Relaxed structures: Fm-3m CaF2(110) on Fm-3m LiI(100)

5 cells of CaF2(110) on 6 of LiI(100), with [1-11] along [01-3]; the film is strained by +4.4% and −1.6% in the plane and −0.5% along its normal. The learned potential PET-MAD placed the film on the substrate, for up to three pairs of terminations. DFT then relaxed up to 6 Å on each side of the interface, with the rest of the substrate held and the rest of the film rigid, and the same atoms of each slab alone.

The interface (50 Ca, 100 F, 42 I and 42 Li atoms), relaxed in r2SCAN+rVV10:
234
Lattice="4.2215 8.443 0 -8.443 8.443 0 0 0 51.84" pbc="T T F"
I -2.106 2.107 6.792
I -6.327 6.328 6.792
I -2.106 6.328 6.792
I 2.116 6.328 6.792
I -6.327 10.55 6.792
I -2.106 10.55 6.792
Li -4.216 4.223 7.058
Li 0.005 4.223 7.058
Li -8.438 8.444 7.058
Li -4.216 8.444 7.058
Li 0.005 8.444 7.058
Li -4.216 12.666 7.058
Li -2.097 2.118 9.721
Li -6.319 6.339 9.721
Li -2.097 6.339 9.721
Li 2.124 6.339 9.721
Li -6.319 10.561 9.721
Li -2.097 10.561 9.721
I -4.218 4.219 9.852
I 0.003 4.219 9.852
I -8.44 8.441 9.852
I -4.218 8.441 9.852
I 0.003 8.441 9.852
I -4.218 12.662 9.852
Li 0 0 12.771
I -2.111 2.111 12.771
Li -4.221 4.221 12.771
Li 0 4.221 12.771
I -6.332 6.332 12.771
I -2.111 6.332 12.771
I 2.111 6.332 12.771
Li -4.221 8.443 12.771
Li 0 8.443 12.771
I -6.332 10.554 12.771
I -2.111 10.554 12.771
Li -4.221 12.665 12.771
I 0 0 15.756
Li -2.111 2.111 15.756
I -4.221 4.221 15.756
I 0 4.221 15.756
Li -6.332 6.332 15.756
Li -2.111 6.332 15.756
Li 2.111 6.332 15.756
I -4.221 8.443 15.756
I 0 8.443 15.756
Li -6.332 10.554 15.756
Li -2.111 10.554 15.756
I -4.221 12.665 15.756
Li 0 0 18.741
I -2.111 2.111 18.741
Li -4.221 4.221 18.741
Li 0 4.221 18.741
I -6.332 6.332 18.741
I -2.111 6.332 18.741
I 2.111 6.332 18.741
Li -4.221 8.443 18.741
Li 0 8.443 18.741
I -6.332 10.554 18.741
I -2.111 10.554 18.741
Li -4.221 12.665 18.741
Li -2.016 6.358 21.554
Li 2.273 6.482 21.605
Li -6.341 10.578 21.627
I -0.039 4.226 21.655
I -4.198 8.44 21.666
I -0.028 8.403 21.685
I -8.407 8.503 21.696
Li -2.154 10.587 21.706
I -4.263 12.658 21.733
I -4.228 4.244 21.769
Li 2.026 10.417 21.907
Li -2.242 14.775 21.861
Li 0.571 4.845 24.209
Li -3.716 8.053 24.34
Li -3.96 4.466 24.578
I -5.864 6.475 24.902
I 2.65 6.468 24.942
I 1.241 10.381 24.956
I 1.057 2.294 25.058
I -1.673 6.185 25.098
I -2.96 10.5 25.126
Li -0.554 0.585 26.508
Li 0.477 7.319 26.552
Li -5.252 10.812 26.636
F 1.028 6.036 27.847
F -0.133 8.532 27.79
F -4.913 9.48 27.846
F -5.995 12.039 27.848
F -4.015 16.276 27.757
F -1.037 1.776 27.876
Ca 0.009 3.923 27.94
F -2.216 4.243 28.002
F -3.626 7.079 27.991
Ca -5.879 7.31 27.989
Ca -2.493 9.048 27.968
Ca 0.861 10.737 28.038
F -2.814 13.795 28.04
Ca -5.014 14.118 27.974
F -1.348 11 28.102
Ca -2.916 5.668 29.72
Ca -0.394 0.584 29.794
F 0.666 2.703 29.756
F -0.563 5.226 29.808
F -5.242 6.069 29.838
F 2.779 6.927 29.764
Ca 0.448 7.331 29.804
F -1.815 7.791 29.803
F -6.542 8.588 29.801
F 1.491 9.438 29.819
F -3.204 10.264 29.808
Ca -5.471 10.712 29.815
Ca -2.09 12.406 29.757
F 0.254 12.025 29.879
F -4.451 12.816 29.851
F -1.015 1.853 31.686
Ca 0.019 3.975 31.719
F -2.274 4.403 31.715
F 1.098 6.086 31.701
F -3.543 6.925 31.694
Ca -5.874 7.326 31.72
F -0.174 8.604 31.717
Ca -2.506 9.029 31.716
F -4.849 9.451 31.713
Ca 0.864 10.738 31.728
F -1.469 11.135 31.702
F -6.116 11.972 31.714
F -2.721 13.671 31.712
Ca -5.032 14.088 31.727
F -3.996 16.207 31.7
Ca -0.394 0.589 33.611
F 0.659 2.706 33.612
F -0.604 5.227 33.611
Ca -2.927 5.655 33.611
F -5.251 6.083 33.612
F 2.773 6.916 33.611
Ca 0.45 7.344 33.611
F -1.874 7.771 33.612
F -6.514 8.604 33.611
F 1.503 9.46 33.612
F -3.137 10.293 33.611
Ca -5.46 10.721 33.611
F 0.241 11.981 33.611
Ca -2.083 12.409 33.611
F -4.407 12.837 33.612
F -1.026 1.85 35.519
Ca 0.028 3.966 35.52
F -2.296 4.394 35.52
F 1.081 6.083 35.52
F -3.559 6.916 35.519
Ca -5.882 7.343 35.52
F -0.182 8.604 35.519
Ca -2.505 9.032 35.52
F -4.829 9.46 35.52
Ca 0.872 10.721 35.52
F -1.452 11.149 35.52
F -6.092 11.981 35.519
F -2.714 13.67 35.519
Ca -5.038 14.098 35.52
F -3.985 16.214 35.52
Ca -0.394 0.589 37.428
F 0.659 2.706 37.428
F -0.604 5.227 37.427
Ca -2.927 5.655 37.428
F -5.251 6.083 37.428
F 2.773 6.916 37.427
Ca 0.45 7.344 37.428
F -1.874 7.771 37.428
F -6.514 8.604 37.427
F 1.503 9.46 37.428
F -3.137 10.293 37.427
Ca -5.46 10.721 37.428
F 0.241 11.981 37.427
Ca -2.083 12.409 37.428
F -4.407 12.837 37.428
F -1.026 1.85 39.335
Ca 0.028 3.966 39.336
F -2.296 4.394 39.336
F 1.081 6.083 39.336
F -3.559 6.916 39.335
Ca -5.882 7.343 39.336
F -0.182 8.604 39.335
Ca -2.505 9.032 39.336
F -4.829 9.46 39.336
Ca 0.872 10.721 39.336
F -1.452 11.149 39.336
F -6.092 11.981 39.335
F -2.714 13.67 39.335
Ca -5.038 14.098 39.336
F -3.985 16.214 39.336
Ca -0.393 0.59 41.213
Ca -2.926 5.655 41.213
Ca 0.451 7.344 41.213
Ca -5.459 10.721 41.213
Ca -2.082 12.41 41.213
F 0.66 2.704 41.251
F -0.603 5.227 41.252
F -5.25 6.081 41.251
F 2.775 6.916 41.252
F -1.873 7.769 41.251
F -6.513 8.604 41.252
F 1.504 9.458 41.251
F -3.136 10.293 41.252
F 0.242 11.981 41.252
F -4.406 12.835 41.251
F -1.029 1.865 43.123
F -2.29 4.386 43.124
F 1.087 6.075 43.124
F -3.562 6.931 43.123
F -0.185 8.619 43.123
F -4.823 9.452 43.124
F -1.445 11.141 43.124
F -6.095 11.997 43.123
F -2.718 13.685 43.123
F -3.978 16.206 43.124
Ca 0.03 3.969 43.246
Ca -5.88 7.346 43.246
Ca -2.503 9.035 43.246
Ca 0.874 10.723 43.246
Ca -5.036 14.101 43.246
Ca -0.391 0.592 44.871
Ca -2.924 5.658 44.871
Ca 0.453 7.347 44.871
Ca -5.457 10.724 44.871
Ca -2.08 12.412 44.871
F 0.707 2.62 45.074
F -0.647 5.32 45.078
F -5.204 5.997 45.074
F 2.73 7.009 45.078
F -1.826 7.686 45.074
F -6.557 8.697 45.078
F 1.551 9.374 45.074
F -3.18 10.386 45.078
F 0.197 12.074 45.078
F -4.359 12.752 45.074

The strained slab of Fm-3m CaF2(110) alone (50 Ca and 100 F atoms), relaxed in r2SCAN+rVV10:
150
Lattice="4.2215 8.443 0 -8.443 8.443 0 0 0 30.24" pbc="T T F"
F -1.066 1.949 6.537
F -2.252 4.321 6.537
F 1.125 6.009 6.537
F -3.599 7.014 6.537
F -0.222 8.704 6.538
F -4.784 9.386 6.537
F -1.407 11.074 6.537
F -6.132 12.08 6.537
F -2.755 13.77 6.537
F -3.94 16.141 6.538
Ca 0.03 3.979 6.724
Ca -5.88 7.356 6.724
Ca -2.503 9.044 6.723
Ca 0.874 10.733 6.724
Ca -5.036 14.111 6.724
Ca -0.393 0.601 8.359
Ca -2.925 5.667 8.359
Ca 0.452 7.356 8.359
Ca -5.458 10.733 8.359
Ca -2.081 12.421 8.359
F 0.665 2.706 8.475
F -0.607 5.251 8.475
F -5.245 6.084 8.475
F 2.77 6.94 8.475
F -1.867 7.772 8.475
F -6.517 8.629 8.475
F 1.51 9.461 8.475
F -3.14 10.317 8.475
F 0.237 12.006 8.475
F -4.4 12.838 8.475
F -1.025 1.863 10.349
F -2.295 4.402 10.348
F 1.082 6.091 10.348
F -3.558 6.929 10.348
F -0.181 8.617 10.348
F -4.828 9.469 10.348
F -1.451 11.157 10.348
F -6.091 11.995 10.348
F -2.713 13.683 10.348
F -3.984 16.223 10.348
Ca 0.029 3.978 10.386
Ca -5.881 7.355 10.386
Ca -2.504 9.043 10.386
Ca 0.873 10.732 10.386
Ca -5.037 14.109 10.386
Ca -0.394 0.6 12.26
F 0.659 2.716 12.26
F -0.604 5.238 12.259
Ca -2.927 5.666 12.26
F -5.251 6.094 12.26
F 2.773 6.926 12.259
Ca 0.45 7.354 12.26
F -1.874 7.782 12.26
F -6.514 8.615 12.259
F 1.503 9.471 12.26
F -3.137 10.304 12.259
Ca -5.46 10.732 12.26
F 0.24 11.992 12.259
Ca -2.083 12.42 12.26
F -4.407 12.848 12.26
F -1.026 1.861 14.167
Ca 0.028 3.977 14.168
F -2.296 4.405 14.168
F 1.081 6.094 14.168
F -3.559 6.926 14.167
Ca -5.882 7.354 14.168
F -0.182 8.615 14.167
Ca -2.505 9.043 14.168
F -4.829 9.471 14.168
Ca 0.872 10.732 14.168
F -1.452 11.159 14.168
F -6.092 11.992 14.167
F -2.715 13.681 14.167
Ca -5.038 14.109 14.168
F -3.985 16.225 14.168
Ca -0.394 0.6 16.076
F 0.659 2.716 16.076
F -0.604 5.238 16.075
Ca -2.927 5.666 16.076
F -5.251 6.094 16.076
F 2.773 6.926 16.075
Ca 0.45 7.354 16.076
F -1.874 7.782 16.076
F -6.514 8.615 16.075
F 1.503 9.471 16.076
F -3.137 10.304 16.075
Ca -5.46 10.732 16.076
F 0.24 11.992 16.075
Ca -2.083 12.42 16.076
F -4.407 12.848 16.076
F -1.026 1.861 17.983
Ca 0.028 3.977 17.984
F -2.296 4.405 17.984
F 1.081 6.094 17.984
F -3.559 6.926 17.983
Ca -5.882 7.354 17.984
F -0.182 8.615 17.983
Ca -2.505 9.043 17.984
F -4.829 9.471 17.984
Ca 0.872 10.732 17.984
F -1.452 11.159 17.984
F -6.092 11.992 17.983
F -2.715 13.681 17.983
Ca -5.038 14.109 17.984
F -3.985 16.225 17.984
Ca -0.394 0.6 19.861
F 0.66 2.714 19.899
F -0.603 5.238 19.9
Ca -2.926 5.666 19.861
F -5.25 6.091 19.899
F 2.774 6.926 19.9
Ca 0.451 7.355 19.861
F -1.873 7.78 19.899
F -6.513 8.615 19.9
F 1.504 9.469 19.899
F -3.136 10.303 19.9
Ca -5.459 10.732 19.861
F 0.241 11.992 19.9
Ca -2.082 12.421 19.861
F -4.406 12.846 19.899
F -1.029 1.876 21.771
F -2.29 4.397 21.772
F 1.087 6.086 21.772
F -3.562 6.942 21.771
F -0.185 8.63 21.771
F -4.823 9.463 21.772
F -1.446 11.152 21.772
F -6.095 12.007 21.771
F -2.718 13.696 21.771
F -3.978 16.217 21.772
Ca 0.03 3.98 21.894
Ca -5.88 7.357 21.894
Ca -2.503 9.046 21.894
Ca 0.874 10.734 21.894
Ca -5.036 14.111 21.894
Ca -0.391 0.603 23.519
Ca -2.924 5.669 23.519
Ca 0.453 7.357 23.519
Ca -5.457 10.735 23.519
Ca -2.08 12.423 23.519
F 0.706 2.631 23.722
F -0.647 5.331 23.726
F -5.204 6.008 23.722
F 2.73 7.019 23.726
F -1.826 7.697 23.722
F -6.557 8.708 23.726
F 1.551 9.385 23.722
F -3.18 10.397 23.726
F 0.197 12.085 23.726
F -4.359 12.762 23.722
